Relaxed point defects in ZrSnPt (F-43m)

Each is one defect in a periodic cell, named by the atoms that it adds and removes. Nearby atoms may have rearranged, and its site needn't be the most stable one. Unless it was free, the lattice is the bulk crystal's, which may come from another functional.

Sn in place of one Pt atom (Pt15Sn17Zr16, charge -3, atomic moments summing to 0.7 μB), loosely relaxed in r2SCAN+rVV10:
48
Lattice="-6.3573 6.3573 -6.3573 6.3573 6.3573 -6.3573 -6.3573 -6.3573 -6.3573" pbc="T T T"
Zr -6.348 3.176 -15.879
Zr -3.227 6.548 -15.93
Sn -9.543 3.17 -15.827
Pt -7.925 1.602 -14.291
Pt -4.757 4.78 -14.286
Sn -0.089 3.272 -12.799
Zr -6.349 0.039 -12.679
Sn -3.23 0.037 -12.68
Sn -6.359 3.203 -12.708
Zr -3.183 3.201 -12.713
Zr -6.312 6.394 -12.712
Sn -3.152 6.365 -12.709
Sn -11.464 1.242 -11.472
Pt -7.925 -1.573 -11.115
Pt -4.756 1.618 -11.099
Pt -7.88 4.833 -11.137
Pt -1.569 4.787 -11.116
Zr 0.217 3.141 -9.576
Sn -6.323 6.385 -9.603
Zr -6.348 -3.161 -9.541
Sn -9.543 -3.11 -9.547
Sn -6.359 0.009 -9.514
Zr -3.184 0.004 -9.517
Zr -6.371 3.192 -9.525
Sn -3.096 3.17 -9.547
Zr -3.156 6.361 -9.544
Sn 0.01 6.364 -9.513
Sn -0.091 -0.083 -9.444
Pt -4.717 4.714 -8.004
Pt -4.757 -1.569 -7.937
Pt -7.88 1.579 -7.884
Pt -1.57 1.601 -7.929
Pt 1.584 4.843 -7.875
Zr -6.643 6.052 -6.665
Sn -3.152 0.008 -6.352
Zr -3.156 3.173 -6.356
Sn 0.01 3.205 -6.354
Zr 3.182 3.187 -6.371
Sn -3.073 6.273 -6.445
Zr -6.312 0.005 -6.323
Sn -6.323 3.115 -6.332
Zr -3.228 -3.214 -6.169
Pt 1.618 1.617 -4.759
Pt -4.74 1.601 -4.743
Pt 4.721 4.72 -4.736
Zr -3.174 -0.011 -3.173
Sn -3.126 -3.126 -3.129
Pt -1.636 1.624 -1.639

One interstitial Zr atom (Pt36Sn36Zr37, charge +4), relaxed in r2SCAN+rVV10:
109
Lattice="0 -6.3573 12.7146 12.7146 0 6.3573 -6.3573 12.7146 0" pbc="T T T"
Sn -3.182 6.354 0.023
Pt 1.587 1.592 1.584
Pt -1.585 4.767 1.589
Sn 0.003 -0.002 3.151
Zr 3.191 0 3.166
Zr -0.001 3.17 3.15
Sn 3.178 3.173 3.176
Zr -3.178 6.365 3.177
Sn -0.011 6.359 3.187
Zr 3.17 6.357 3.179
Sn -3.166 9.525 3.177
Zr 0.002 9.538 3.189
Sn 0.001 12.71 3.182
Pt 1.614 -1.608 4.747
Pt -1.587 1.592 4.809
Pt 4.766 1.591 4.769
Pt 1.605 4.786 4.752
Pt -1.584 7.948 4.778
Pt 4.763 7.945 4.765
Pt 1.591 11.125 4.77
Zr 0.1 -0.094 6.263
Sn 9.539 -0.005 6.344
Sn 0.064 3.256 6.287
Sn 3.207 0.002 6.356
Zr 6.37 -0.002 6.356
Zr 3.202 3.17 6.364
Sn 6.355 3.164 6.368
Zr 9.54 3.165 6.357
Sn -3.179 6.382 6.36
Zr 0.001 6.389 6.368
Sn 3.176 6.362 6.365
Zr 6.345 6.355 6.364
Zr -3.163 9.537 6.361
Sn 0.004 9.549 6.362
Zr 3.18 9.536 6.357
Sn 6.352 9.53 6.355
Zr -1.588 1.585 7.945
Pt 1.547 1.589 7.946
Pt 7.958 1.586 7.948
Pt 4.762 4.764 7.944
Pt 7.95 7.95 7.941
Pt 1.588 7.955 7.949
Pt 4.77 11.129 7.943
Pt 4.772 -1.578 7.953
Pt -1.589 4.734 7.95
Pt -4.766 7.949 7.952
Zr -0.003 -3.209 9.53
Sn 3.183 -3.169 9.531
Zr 6.36 -3.171 9.538
Zr 3.207 0.008 9.531
Sn 6.367 0.01 9.534
Zr 9.55 0.002 9.507
Sn 3.198 3.181 9.538
Zr 6.356 3.179 9.528
Sn 9.539 3.177 9.513
Zr -3.171 6.387 9.535
Sn -0.002 6.389 9.538
Zr 3.185 6.37 9.538
Sn 6.346 6.367 9.524
Sn 3.186 9.537 9.531
Zr 6.361 9.529 9.524
Sn 0.068 -0.072 9.607
Sn -3.253 3.252 9.6
Zr 0.09 3.275 9.629
Pt 1.606 -1.605 11.143
Pt 7.93 -1.604 11.109
Pt -1.593 1.589 11.082
Pt 4.766 1.585 11.128
Pt -4.785 4.786 11.14
Pt 1.607 4.793 11.148
Pt 7.927 4.789 11.104
Pt -1.592 7.956 11.124
Pt 4.769 7.953 11.128
Sn 9.466 -0.071 12.644
Zr 9.445 3.275 12.626
Sn -0.007 -3.185 12.706
Zr 3.179 -3.18 12.716
Sn 6.353 -3.179 12.721
Zr 9.54 -3.208 12.719
Zr -0.007 0.005 12.742
Sn 3.168 0.005 12.719
Zr 6.328 0.002 12.723
Zr -3.171 3.172 12.737
Sn -0.006 3.178 12.74
Zr 3.177 3.177 12.728
Sn 6.332 3.175 12.713
Sn -3.174 6.36 12.714
Zr -0.001 6.37 12.726
Sn 3.188 6.361 12.728
Zr 6.35 6.359 12.714
Sn 6.359 9.515 12.712
Pt 7.946 -4.766 14.307
Pt 4.762 -1.586 14.301
Pt 11.127 -1.548 14.304
Pt 1.579 1.586 14.307
Pt 7.986 1.589 14.303
Pt -1.591 4.767 14.302
Pt 4.768 4.759 14.308
Zr 6.345 -3.191 15.894
Sn 9.534 -3.205 15.89
Sn 6.328 -0.005 15.894
Sn 3.164 3.174 15.897
Zr 6.327 3.166 15.89
Zr 3.177 6.347 15.895
Sn 6.353 6.346 15.883
Zr 9.44 -0.096 15.989
Pt 11.13 -4.771 17.473
Pt 7.925 -1.612 17.503
Zr 6.358 6.355 19.064

One interstitial Pt atom (Pt37Sn36Zr36, charge +4), relaxed in r2SCAN+rVV10:
109
Lattice="0 -6.3573 12.7146 12.7146 0 6.3573 -6.3573 12.7146 0" pbc="T T T"
Pt 1.585 1.59 1.594
Pt -1.59 4.769 1.588
Sn 0.009 -0.008 3.172
Zr 3.19 -0.004 3.17
Zr 0.007 3.183 3.161
Sn 3.185 3.177 3.174
Zr -3.18 6.363 3.172
Sn -0.005 6.363 3.177
Sn -3.168 9.526 3.172
Zr 0 9.533 3.184
Sn 0.004 12.711 3.18
Pt 1.607 4.789 4.747
Pt 1.609 -1.604 4.751
Pt -1.59 1.59 4.802
Pt 4.765 1.586 4.771
Pt -1.588 7.94 4.777
Pt 4.768 7.949 4.763
Pt 1.59 11.125 4.77
Zr 0.058 -0.058 6.3
Sn 3.185 -0.005 6.35
Sn 0.06 3.243 6.292
Zr 3.197 3.184 6.347
Sn -3.186 6.359 6.349
Sn -6.346 9.532 6.347
Zr 6.364 -0.001 6.359
Sn 9.535 -0.001 6.352
Zr 12.707 0.008 6.361
Sn 6.353 3.17 6.366
Zr 9.537 3.168 6.362
Sn 9.527 6.349 6.358
Zr 0.01 6.374 6.352
Sn 3.182 6.364 6.359
Zr 6.346 6.355 6.362
Zr -3.166 9.531 6.358
Sn 0.001 9.543 6.356
Zr 3.178 9.535 6.359
Sn 6.348 9.535 6.361
Pt 4.764 -1.582 7.947
Pt 1.552 1.592 7.946
Pt -1.588 4.728 7.947
Pt 4.758 4.764 7.948
Pt -4.766 7.948 7.946
Pt 1.582 7.944 7.947
Pt 7.95 7.946 7.937
Pt -1.577 1.592 7.95
Pt 7.955 1.588 7.953
Pt 4.766 11.132 7.95
Zr 0.011 -3.196 9.543
Sn 3.184 -3.179 9.534
Zr 3.198 -0.006 9.542
Sn 6.356 0.003 9.53
Zr 9.53 -0.012 9.521
Sn 3.184 3.191 9.545
Zr 6.352 3.177 9.527
Sn 9.531 3.187 9.529
Zr -3.184 6.372 9.543
Sn 0.007 6.362 9.544
Zr 3.185 6.369 9.539
Sn 6.348 6.365 9.528
Zr -0.007 9.532 9.528
Sn 3.178 9.532 9.53
Zr 6.358 9.53 9.526
Sn 0.063 -0.057 9.601
Sn -3.245 3.243 9.591
Zr 0.062 3.238 9.597
Pt 1.609 -1.607 11.146
Pt 7.926 -1.608 11.108
Pt -1.594 1.594 11.085
Pt 4.767 1.59 11.125
Pt -4.79 4.791 11.142
Pt 1.607 4.785 11.146
Pt 7.931 4.783 11.11
Pt -1.59 7.941 11.12
Pt 4.77 7.957 11.131
Sn -0.002 -3.183 12.716
Zr 3.189 -3.188 12.723
Sn 6.353 -3.185 12.715
Zr 9.533 -3.191 12.712
Sn 9.477 -0.06 12.654
Zr 0.004 -0.007 12.731
Sn 3.178 0.002 12.72
Zr 6.341 -0.011 12.706
Zr -3.19 3.186 12.729
Sn 0.003 3.188 12.722
Zr 3.183 3.175 12.727
Sn 6.345 3.188 12.705
Zr 9.476 3.227 12.659
Sn -3.177 6.36 12.72
Zr 0.004 6.365 12.726
Sn 3.186 6.364 12.724
Zr 6.351 6.362 12.716
Pt 7.953 -4.763 14.308
Pt 4.773 -1.585 14.302
Pt 11.132 -1.551 14.308
Pt 1.581 1.591 14.3
Pt 7.973 1.588 14.3
Pt -1.586 4.764 14.299
Pt 4.772 4.762 14.307
Zr 6.352 -3.191 15.894
Sn 9.528 -3.184 15.9
Zr 9.476 -0.054 15.945
Zr 3.182 0.009 15.886
Sn 6.347 -0.01 15.902
Sn 3.17 3.18 15.895
Zr 6.339 3.181 15.899
Zr 3.182 6.352 15.896
Sn 6.35 6.359 15.89
Pt 11.126 -4.761 17.476
Pt 7.93 -1.606 17.497

Sn in place of one Zr atom (Pt36Sn37Zr35, charge +3, atomic moments summing to 0.7 μB), relaxed in r2SCAN+rVV10:
108
Lattice="0 -6.3573 12.7146 12.7146 0 6.3573 -6.3573 12.7146 0" pbc="T T T"
Pt 1.567 1.572 1.568
Pt -1.598 4.766 1.589
Sn -0.003 0.012 3.214
Zr 3.176 -0.019 3.174
Zr -0.023 3.175 3.184
Sn 3.171 3.173 3.17
Zr -3.181 6.351 3.176
Sn -0.001 6.357 3.176
Sn -3.18 9.53 3.175
Zr -0.001 9.531 3.174
Pt 1.583 -1.597 4.762
Pt -1.601 1.588 4.773
Pt 4.751 1.581 4.754
Pt 1.585 4.755 4.756
Pt -1.59 7.944 4.762
Pt 4.763 7.938 4.758
Pt 1.587 11.119 4.763
Sn 6.346 3.169 6.35
Zr 0 6.35 6.35
Sn -3.179 6.355 6.348
Sn 3.176 6.352 6.35
Zr -3.179 9.53 6.35
Zr 3.175 9.523 6.346
Zr -0.007 -0.01 6.376
Sn 3.166 -0.002 6.355
Zr 6.331 -0.011 6.354
Sn 9.486 0.01 6.351
Sn -0.006 3.178 6.36
Zr 3.169 3.165 6.354
Zr 9.525 3.171 6.372
Zr 6.356 6.329 6.351
Sn -0.004 9.532 6.352
Sn 6.352 9.512 6.351
Sn 6.354 12.684 6.351
Pt 4.762 -1.593 7.941
Pt 1.583 1.585 7.947
Pt 7.934 1.584 7.948
Pt -1.593 4.766 7.946
Pt 4.763 4.758 7.937
Pt -4.762 7.947 7.937
Pt 1.596 7.948 7.938
Pt 7.947 7.941 7.942
Pt 4.771 11.137 7.933
Zr 0.016 -3.184 9.529
Sn 3.185 -3.176 9.525
Sn -0.007 0.003 9.538
Zr 3.177 -0.002 9.534
Sn 6.348 -0.005 9.535
Zr 9.522 0.001 9.544
Sn -3.183 3.191 9.536
Zr 0.002 3.177 9.535
Sn 3.176 3.174 9.532
Zr 6.348 3.169 9.534
Sn 9.52 3.178 9.539
Zr 3.182 6.348 9.524
Zr -3.167 6.361 9.523
Sn 0.007 6.358 9.528
Sn 6.353 6.351 9.523
Zr 0.004 9.532 9.526
Sn 3.178 9.545 9.526
Zr 6.359 9.521 9.529
Pt 1.59 -1.59 11.121
Pt 7.951 -1.596 11.121
Pt -1.599 1.596 11.122
Pt 4.766 1.584 11.125
Pt -4.777 4.782 11.131
Pt 1.595 4.768 11.119
Pt 7.944 4.764 11.119
Pt -1.581 7.947 11.115
Pt 4.767 7.949 11.109
Zr 3.186 -3.184 12.695
Sn 6.365 -3.18 12.711
Zr 9.543 -3.188 12.712
Sn -0.003 -3.137 12.712
Zr -0.002 0.013 12.713
Sn 3.179 -0.001 12.714
Zr 6.355 -0.012 12.713
Sn 9.527 -0.002 12.721
Zr -3.177 3.168 12.714
Sn 0.002 3.183 12.708
Zr 3.182 3.173 12.707
Sn 6.356 3.174 12.71
Zr 9.53 3.175 12.717
Zr 6.362 6.349 12.69
Sn -3.138 6.372 12.716
Zr 0.022 6.351 12.71
Sn 3.185 6.357 12.705
Sn 6.35 9.534 12.708
Pt 7.959 -4.774 14.307
Pt 4.761 -1.606 14.302
Pt 11.122 -1.601 14.314
Pt 1.588 1.589 14.299
Pt 7.945 1.589 14.311
Pt -1.591 4.763 14.3
Pt 4.77 4.762 14.3
Zr 6.356 -3.199 15.889
Sn 9.538 -3.186 15.896
Zr 3.173 -0.012 15.884
Sn 6.355 -0.008 15.889
Zr 9.534 -0.008 15.9
Sn 3.177 3.173 15.886
Zr 6.355 3.165 15.886
Zr 3.181 6.341 15.888
Sn -0.001 6.355 15.889
Sn 6.352 6.369 15.851
Pt 11.138 -4.786 17.499
Pt 7.948 -1.608 17.478
Sn 9.531 -0.003 19.065

Sn in place of one Zr atom (Pt36Sn37Zr35, charge +4), relaxed in r2SCAN+rVV10:
108
Lattice="0 -6.3573 12.7146 12.7146 0 6.3573 -6.3573 12.7146 0" pbc="T T T"
Pt 1.568 1.565 1.574
Pt -1.598 4.765 1.592
Sn -0.004 0.012 3.232
Zr 3.182 -0.02 3.181
Zr -0.024 3.178 3.192
Sn 3.177 3.174 3.179
Zr -3.18 6.352 3.175
Sn 0.001 6.359 3.178
Sn -3.176 9.531 3.177
Zr 0 9.531 3.174
Pt 1.585 -1.596 4.765
Pt -1.599 1.588 4.777
Pt 4.752 1.579 4.756
Pt 1.587 4.756 4.758
Pt -1.589 7.944 4.763
Pt 4.766 7.943 4.755
Pt 1.589 11.119 4.762
Zr 6.358 6.329 6.35
Sn -3.177 6.356 6.347
Zr 3.174 9.525 6.341
Zr -0.004 -0.009 6.383
Sn 3.168 -0.002 6.361
Zr 6.328 -0.012 6.356
Sn 9.474 0.01 6.353
Sn -0.003 3.179 6.366
Zr 3.171 3.164 6.358
Sn 6.345 3.169 6.351
Zr 9.521 3.173 6.377
Zr 0.002 6.352 6.35
Sn 3.179 6.356 6.351
Zr -3.177 9.53 6.352
Sn -0.004 9.533 6.354
Sn 6.351 9.522 6.354
Pt 4.761 -1.595 7.944
Pt 7.934 1.584 7.95
Pt -1.59 4.768 7.947
Pt 4.765 4.76 7.936
Pt -4.761 7.946 7.937
Pt 7.95 7.946 7.94
Pt 1.601 7.952 7.938
Pt 4.777 11.154 7.93
Pt 1.585 1.585 7.951
Zr 0.018 -3.185 9.529
Sn 3.187 -3.177 9.526
Sn -0.007 0.003 9.542
Zr 3.176 -0.005 9.538
Sn 6.347 -0.005 9.536
Zr 9.519 0.007 9.549
Sn -3.178 3.195 9.534
Zr 0.007 3.179 9.537
Sn 3.179 3.175 9.533
Zr 6.347 3.168 9.534
Sn 9.519 3.179 9.542
Zr 3.186 6.35 9.52
Zr -3.161 6.36 9.52
Sn 0.012 6.361 9.527
Sn 6.353 6.353 9.521
Zr 0.004 9.532 9.528
Zr 6.367 9.524 9.53
Sn 3.177 9.551 9.528
Pt 1.589 -1.595 11.125
Pt 7.953 -1.594 11.122
Pt -1.598 1.598 11.125
Pt 4.766 1.582 11.125
Pt -4.776 4.792 11.132
Pt 1.598 4.77 11.118
Pt 7.945 4.765 11.117
Pt -1.58 7.947 11.117
Pt 4.771 7.954 11.105
Zr 3.19 -3.185 12.699
Sn 6.368 -3.179 12.712
Zr 9.545 -3.187 12.712
Sn 12.706 -3.179 12.71
Sn -0.006 -3.145 12.716
Zr -0.001 0.015 12.716
Sn 3.181 -0.002 12.716
Zr 6.355 -0.012 12.713
Sn 9.526 -0.001 12.725
Zr -3.172 3.171 12.715
Sn 0.007 3.185 12.709
Zr 3.182 3.174 12.703
Sn 6.357 3.174 12.707
Zr 9.531 3.176 12.718
Zr 6.363 6.349 12.684
Sn -3.124 6.374 12.72
Zr 0.027 6.351 12.709
Sn 3.186 6.359 12.701
Pt 7.961 -4.774 14.307
Pt 4.761 -1.607 14.304
Pt 11.124 -1.602 14.319
Pt 1.588 1.589 14.299
Pt 7.946 1.59 14.312
Pt -1.589 4.764 14.302
Pt 4.771 4.762 14.296
Sn 6.349 6.371 15.839
Zr 6.357 -3.2 15.891
Sn 9.534 -3.187 15.895
Zr 3.174 -0.011 15.884
Sn 6.358 -0.006 15.889
Zr 9.536 -0.007 15.903
Sn 3.178 3.175 15.883
Zr 6.356 3.167 15.88
Zr 3.179 6.339 15.882
Sn 0.001 6.356 15.889
Pt 11.138 -4.795 17.501
Pt 7.95 -1.607 17.48
Sn 9.532 -0.001 19.064
Sn 6.364 6.334 19.061

One interstitial Sn atom (Pt36Sn37Zr36, charge +4), relaxed in r2SCAN+rVV10:
109
Lattice="0 -6.3573 12.7146 12.7146 0 6.3573 -6.3573 12.7146 0" pbc="T T T"
Pt 1.585 1.592 1.593
Pt -1.586 4.768 1.59
Sn 0.009 -0.01 3.163
Zr 3.193 -0.003 3.168
Zr 0.005 3.182 3.156
Sn 3.183 3.172 3.174
Zr -3.178 6.366 3.171
Sn -0.007 6.364 3.18
Sn -3.166 9.523 3.171
Zr 0.003 9.536 3.184
Sn 0.003 12.71 3.182
Pt 1.617 -1.612 4.744
Pt 1.625 4.807 4.731
Pt -1.588 1.591 4.791
Pt 4.763 1.586 4.771
Pt -1.584 7.942 4.777
Pt 4.769 7.951 4.762
Pt 1.59 11.126 4.768
Zr 0.087 -0.083 6.273
Sn 3.196 -0.008 6.349
Sn 9.534 -0.004 6.347
Sn 0.093 3.271 6.264
Sn -3.191 6.371 6.348
Sn -6.346 9.524 6.347
Zr 6.364 -0.003 6.357
Zr 12.706 0.009 6.364
Zr 3.201 3.181 6.352
Sn 6.348 3.164 6.369
Zr 9.538 3.164 6.365
Sn 9.524 6.345 6.373
Zr 0.006 6.382 6.357
Sn 3.181 6.367 6.361
Zr 6.344 6.355 6.364
Zr -3.162 9.53 6.358
Sn 0.002 9.545 6.355
Zr 3.178 9.538 6.356
Sn 6.346 9.53 6.36
Pt 4.766 -1.582 7.947
Pt 1.564 1.59 7.949
Pt -1.592 4.739 7.948
Pt 4.756 4.766 7.947
Pt -4.766 7.949 7.95
Pt 1.583 7.947 7.945
Pt 7.95 7.947 7.936
Pt 4.766 11.131 7.947
Sn -1.591 1.59 7.95
Pt 7.953 1.586 7.951
Zr 0.005 -3.202 9.54
Sn 3.184 -3.177 9.531
Zr 3.205 -0.003 9.54
Sn 6.357 0.006 9.529
Zr 9.536 -0.007 9.51
Sn 3.191 3.19 9.549
Zr 6.349 3.179 9.526
Sn 9.525 3.187 9.518
Zr -3.181 6.381 9.542
Sn 0.008 6.374 9.547
Zr 3.187 6.372 9.538
Sn 6.343 6.369 9.523
Zr -0.009 9.532 9.526
Sn 3.182 9.532 9.526
Zr 6.359 9.529 9.523
Sn 0.092 -0.094 9.63
Sn -3.277 3.267 9.631
Zr 0.086 3.262 9.623
Pt 7.91 -1.626 11.089
Pt -1.589 1.588 11.101
Pt 4.767 1.588 11.126
Pt 7.921 4.793 11.1
Pt -1.591 7.944 11.122
Pt 4.768 7.959 11.131
Pt 1.627 -1.626 11.163
Pt -4.807 4.808 11.161
Pt 1.612 4.796 11.152
Sn 9.442 -0.088 12.617
Zr 9.452 3.261 12.629
Sn -0.006 -3.185 12.714
Zr 3.191 -3.189 12.726
Sn 6.352 -3.186 12.72
Zr 9.535 -3.2 12.715
Zr 0.003 -0.004 12.741
Sn 3.177 0.004 12.722
Zr 6.334 -0.006 12.712
Zr -3.182 3.182 12.737
Sn 0.007 3.188 12.732
Zr 3.186 3.178 12.729
Sn 6.339 3.186 12.704
Sn -3.175 6.362 12.721
Zr 0.003 6.37 12.73
Sn 3.191 6.363 12.73
Zr 6.349 6.366 12.715
Pt 7.952 -4.763 14.309
Pt 4.772 -1.586 14.304
Pt 11.126 -1.556 14.304
Pt 1.582 1.59 14.302
Pt 7.972 1.589 14.303
Pt -1.586 4.766 14.3
Pt 4.774 4.762 14.308
Zr 6.347 -3.193 15.896
Sn 9.526 -3.196 15.902
Zr 3.186 0.01 15.886
Sn 6.34 -0.011 15.902
Sn 3.168 3.18 15.896
Zr 6.333 3.18 15.898
Zr 3.179 6.352 15.896
Sn 6.349 6.357 15.887
Zr 9.45 -0.088 15.98
Pt 11.127 -4.764 17.476
Pt 7.921 -1.616 17.508

Sn in place of one Pt atom (Pt35Sn37Zr36, charge +4), relaxed in r2SCAN+rVV10:
108
Lattice="0 -6.3573 12.7146 12.7146 0 6.3573 -6.3573 12.7146 0" pbc="T T T"
Sn 1.592 1.587 1.588
Pt -1.589 4.764 1.599
Zr -3.181 6.346 3.181
Sn 0.001 6.393 3.177
Sn -3.182 9.498 3.17
Zr 0.005 9.546 3.186
Sn -0.103 -0.098 3.272
Zr 3.285 -0.106 3.283
Zr -0.108 3.284 3.29
Sn 3.268 3.276 3.274
Pt 1.598 -1.589 4.762
Pt -1.593 1.595 4.77
Pt 4.763 1.582 4.767
Pt 1.577 4.771 4.772
Pt -1.588 7.949 4.764
Pt 4.764 7.947 4.764
Pt 1.588 11.129 4.769
Sn -3.176 6.351 6.339
Zr -3.17 9.532 6.347
Zr 0.004 0.002 6.391
Sn 3.169 0.002 6.393
Zr 6.348 -0.007 6.36
Sn 9.498 0 6.359
Sn -0.003 3.175 6.396
Zr 3.17 3.176 6.397
Sn 6.341 3.181 6.36
Zr 9.5 3.168 6.361
Zr 6.353 6.344 6.357
Zr -0.002 6.365 6.363
Sn 3.179 6.36 6.362
Sn -0.003 9.537 6.356
Zr 3.172 9.529 6.355
Sn 6.356 9.495 6.354
Pt 4.765 -1.589 7.945
Pt 7.927 1.585 7.945
Pt -1.592 4.772 7.945
Pt 4.758 4.763 7.947
Pt -4.762 7.949 7.927
Pt 1.586 7.95 7.943
Pt 7.949 7.93 7.943
Pt 4.766 11.123 7.935
Pt 1.587 1.589 7.964
Zr 0.01 -3.184 9.5
Sn 3.176 -3.182 9.498
Zr 3.183 0.003 9.546
Sn 6.338 -0.004 9.541
Zr 9.497 -0.002 9.532
Sn -3.174 3.173 9.532
Zr 0 3.183 9.549
Zr 6.342 3.175 9.541
Sn 9.493 3.168 9.532
Sn 6.352 6.338 9.53
Zr -3.177 6.358 9.497
Sn 0.004 6.354 9.531
Zr 3.178 6.357 9.534
Zr 0.006 9.538 9.528
Sn 3.173 9.53 9.537
Zr 6.362 9.495 9.527
Sn -0.009 0.002 9.55
Sn 3.174 3.182 9.554
Pt 1.6 -1.589 11.131
Pt 7.946 -1.586 11.122
Pt -1.591 1.591 11.136
Pt 4.765 1.591 11.132
Pt -4.774 4.768 11.124
Pt 1.592 4.779 11.13
Pt 7.946 4.762 11.121
Pt 4.774 7.945 11.114
Pt -1.585 7.958 11.121
Sn -0.096 -3.085 12.62
Zr 3.293 -3.071 12.608
Sn -3.081 6.265 12.613
Sn 6.397 -3.179 12.716
Zr 9.551 -3.179 12.709
Zr 0.005 0.036 12.724
Sn 3.176 0.04 12.724
Zr 6.363 0.007 12.715
Sn 9.531 -0.007 12.719
Zr -3.18 3.143 12.718
Sn 0.002 3.193 12.712
Zr 3.186 3.194 12.718
Sn 6.357 3.177 12.714
Zr 9.529 3.178 12.719
Zr 0.041 6.365 12.718
Sn 3.197 6.361 12.71
Zr 6.363 6.351 12.698
Sn 6.354 9.532 12.7
Pt 7.966 -4.765 14.306
Pt 4.77 -1.587 14.298
Pt 11.136 -1.588 14.303
Pt 1.588 1.609 14.309
Pt 7.947 1.59 14.305
Pt -1.589 4.773 14.313
Pt 4.775 4.772 14.303
Zr 6.393 -3.182 15.889
Sn 9.55 -3.171 15.891
Zr 3.177 0.038 15.894
Sn 6.362 0.002 15.899
Zr 9.536 0 15.892
Sn 3.184 3.196 15.896
Zr 6.358 3.173 15.885
Sn 0.036 6.365 15.89
Zr 3.191 6.353 15.891
Sn 6.367 6.36 15.852
Pt 11.132 -4.778 17.483
Pt 7.945 -1.599 17.482
Zr 6.255 6.246 18.967
Sn 9.532 -0.015 19.063

Sn in place of one Zr atom (Pt36Sn37Zr35, charge +5, atomic moments summing to 0.7 μB), relaxed in r2SCAN+rVV10:
108
Lattice="0 -6.3573 12.7146 12.7146 0 6.3573 -6.3573 12.7146 0" pbc="T T T"
Pt 1.568 1.565 1.574
Pt -1.596 4.767 1.593
Sn -0.003 0.008 3.239
Zr 3.184 -0.022 3.185
Zr -0.019 3.179 3.192
Sn 3.178 3.178 3.182
Zr -3.178 6.351 3.177
Sn 0.002 6.361 3.181
Sn -3.173 9.532 3.183
Zr -0.001 9.532 3.177
Pt 1.589 -1.596 4.77
Pt -1.597 1.59 4.777
Pt 4.75 1.581 4.757
Pt 1.583 4.757 4.76
Pt -1.59 7.944 4.768
Pt 4.764 7.943 4.756
Pt 1.588 11.12 4.761
Sn 6.348 3.167 6.349
Zr 6.357 6.326 6.35
Zr 3.172 9.522 6.335
Zr -0.004 -0.007 6.386
Sn 3.17 0.001 6.364
Zr 6.328 -0.012 6.355
Sn 9.48 -0.003 6.353
Sn -0.003 3.182 6.369
Zr 3.169 3.166 6.361
Zr 9.523 3.178 6.371
Sn -3.177 6.355 6.351
Zr -0.001 6.354 6.356
Sn 3.179 6.354 6.351
Zr -3.179 9.528 6.358
Sn -0.004 9.535 6.355
Sn 6.354 9.506 6.351
Pt 4.761 -1.593 7.946
Pt 7.94 1.584 7.946
Pt 4.767 4.759 7.937
Pt -4.766 7.947 7.945
Pt 7.95 7.946 7.942
Pt 1.601 7.953 7.939
Pt 4.786 11.153 7.924
Pt 1.582 1.589 7.954
Pt -1.595 4.769 7.954
Zr 0.014 -3.176 9.531
Sn 3.186 -3.172 9.529
Sn -0.007 0.008 9.544
Zr 3.177 -0.002 9.54
Sn 6.351 -0.005 9.535
Zr 9.526 0.008 9.547
Sn -3.179 3.191 9.537
Zr 0.004 3.183 9.543
Sn 3.182 3.177 9.533
Zr 6.352 3.167 9.532
Sn 9.523 3.181 9.542
Zr 3.189 6.349 9.52
Zr -3.165 6.365 9.528
Sn 0.013 6.364 9.529
Sn 6.355 6.352 9.522
Zr 0.005 9.534 9.528
Sn 3.181 9.546 9.529
Zr 6.377 9.523 9.534
Pt 1.59 -1.591 11.128
Pt 7.957 -1.592 11.119
Pt -1.601 1.603 11.129
Pt 4.768 1.585 11.124
Pt -4.787 4.794 11.141
Pt 1.598 4.773 11.119
Pt 7.945 4.767 11.118
Pt -1.582 7.948 11.12
Pt 4.773 7.957 11.104
Sn 0.001 -6.354 12.709
Zr 3.19 -3.182 12.702
Sn 6.37 -3.174 12.712
Zr 9.548 -3.183 12.71
Sn 12.707 -3.178 12.715
Sn -0.004 -3.137 12.716
Zr -0.001 0.021 12.718
Sn 3.184 0.002 12.718
Zr 6.357 -0.009 12.712
Sn 9.527 0.002 12.727
Zr -3.17 3.171 12.727
Sn 0.009 3.189 12.711
Zr 3.183 3.175 12.703
Sn 6.357 3.176 12.708
Zr 9.53 3.178 12.717
Sn -3.122 6.367 12.716
Zr 0.026 6.353 12.711
Sn 3.187 6.363 12.701
Zr 6.363 6.351 12.682
Pt 7.958 -4.771 14.304
Pt 4.76 -1.604 14.303
Pt 11.123 -1.597 14.321
Pt 1.587 1.591 14.3
Pt 7.944 1.593 14.314
Pt -1.589 4.765 14.306
Pt 4.768 4.765 14.295
Sn 6.355 6.358 15.839
Sn 6.359 -6.355 15.891
Zr 6.356 -3.197 15.891
Sn 9.533 -3.186 15.892
Zr 3.171 -0.009 15.885
Sn 6.358 -0.007 15.889
Zr 9.533 -0.005 15.905
Sn 3.176 3.175 15.882
Zr 6.346 3.164 15.878
Zr 3.174 6.34 15.876
Pt 11.138 -4.792 17.499
Pt 7.95 -1.606 17.48
Sn 9.533 -0.001 19.064
